Relaxed crystal structures

AsTe3 (R-3m), relaxed in r2SCAN+rVV10:
{"group": "R-3m", "cell": {"a": 4.119, "c": 48.222}, "sites": [["Te", "3a", 0, 0, 0], ["As", "6c", 0, 0, 0.3709], ["Te", "6c", 0, 0, 0.7369], ["Te", "6c", 0, 0, 0.1276], ["Te", "3b", 0, 0, 0.5]]}

AsTe3 (R-3), relaxed in r2SCAN+rVV10:
{"group": "R-3", "cell": {"a": 7.258, "c": 15.161}, "sites": [["As", "6c", 0, 0, 0.1702], ["Te", "18f", 0.3312, 0.343, 0.0664]]}

AsTe3 (P321), relaxed in r2SCAN+rVV10:
{"group": "P321", "cell": {"a": 9.242, "c": 4.553}, "sites": [["As", "2d", "1/3", "2/3", 0.1783], ["Te", "6g", 0.4029, 0.1491, 0.1464]]}

Si3As (P-3m1), relaxed in r2SCAN+rVV10:
{"group": "P-3m1", "cell": {"a": 3.763, "c": 14.03}, "sites": [["Si", "2c", 0, 0, 0.0838], ["Si", "2d", "1/3", "2/3", 0.1419], ["Si", "2d", "1/3", "2/3", 0.3085], ["As", "2d", "1/3", "2/3", 0.6169]]}

AsTe3 (P1), relaxed in r2SCAN+rVV10:
{"group": "P1", "cell": {"a": 7.433, "b": 6.021, "c": 24.422, "alpha": 90.57, "beta": 88.87, "gamma": 90.72}, "sites": [["As", "1a", 0.1215, 0.748, 0.0281], ["As", "1a", 0.6219, 0.7472, 0.0275], ["As", "1a", 0.3712, 0.241, 0.0301], ["As", "1a", 0.8707, 0.2488, 0.029], ["As", "1a", 0.1246, 0.0855, 0.9727], ["As", "1a", 0.624, 0.0862, 0.9729], ["As", "1a", 0.3739, 0.5752, 0.9735], ["As", "1a", 0.875, 0.5824, 0.9721], ["Te", "1a", 0.1201, 0.1738, 0.1614], ["Te", "1a", 0.8667, 0.5065, 0.158], ["Te", "1a", 0.9813, 0.841, 0.2338], ["Te", "1a", 0.6136, 0.1748, 0.2448], ["Te", "1a", 0.3528, 0.5173, 0.2454], ["Te", "1a", 0.4796, 0.8499, 0.319], ["Te", "1a", 0.1146, 0.1818, 0.3382], ["Te", "1a", 0.8402, 0.5147, 0.3381], ["Te", "1a", 0.9732, 0.8514, 0.4111], ["Te", "1a", 0.6069, 0.1856, 0.4316], ["Te", "1a", 0.3373, 0.5205, 0.4313], ["Te", "1a", 0.4676, 0.8557, 0.5047], ["Te", "1a", 0.1024, 0.1892, 0.522], ["Te", "1a", 0.8303, 0.5223, 0.5222], ["Te", "1a", 0.9621, 0.8588, 0.5948], ["Te", "1a", 0.596, 0.1911, 0.6165], ["Te", "1a", 0.3254, 0.5289, 0.6161], ["Te", "1a", 0.4552, 0.8626, 0.6902], ["Te", "1a", 0.0912, 0.195, 0.7054], ["Te", "1a", 0.8181, 0.5336, 0.7058], ["Te", "1a", 0.9507, 0.868, 0.7772], ["Te", "1a", 0.586, 0.2056, 0.7978], ["Te", "1a", 0.3062, 0.5232, 0.7983], ["Te", "1a", 0.4579, 0.8592, 0.8653]]}

AsTe3 (P-3), relaxed in r2SCAN+rVV10:
{"group": "P-3", "cell": {"a": 7.392, "c": 22.559}, "sites": [["As", "2d", "1/3", "2/3", 0.0322], ["As", "6g", 0.3366, 0.1569, 0.0288], ["Te", "6g", 0.6659, -0.0004, 0.1742], ["Te", "6g", 0.3283, -0.0036, 0.2539], ["Te", "2c", 0, 0, 0.3337], ["Te", "2d", "1/3", "2/3", 0.335], ["Te", "2d", "1/3", "2/3", 0.6687], ["Te", "6g", 0.3577, 0.1118, 0.4696]]}

AsTe3 (P-1), relaxed in r2SCAN+rVV10:
{"group": "P-1", "cell": {"a": 7.457, "b": 5.981, "c": 25.081, "alpha": 90.2, "beta": 90.96, "gamma": 90.64}, "sites": [["As", "2i", 0.8793, 0.5798, 0.0286], ["As", "2i", 0.3746, 0.5813, 0.0262], ["As", "2i", 0.1285, 0.0826, 0.026], ["As", "2i", 0.6244, 0.0799, 0.0281], ["Te", "2i", 0.8978, 0.0133, 0.1566], ["Te", "2i", 0.6417, 0.3443, 0.1551], ["Te", "2i", 0.7699, 0.679, 0.2275], ["Te", "2i", 0.4014, 0.006, 0.2408], ["Te", "2i", 0.1417, 0.353, 0.2414], ["Te", "2i", 0.2764, 0.6807, 0.3148], ["Te", "2i", 0.9175, 0.0139, 0.3288], ["Te", "2i", 0.639, 0.3492, 0.3288], ["Te", "2i", 0.7805, 0.6832, 0.3988], ["Te", "2i", 0.4204, 0.0211, 0.4185], ["Te", "2i", 0.1487, 0.3562, 0.4201], ["Te", "2i", 0.2839, 0.6949, 0.4866]]}
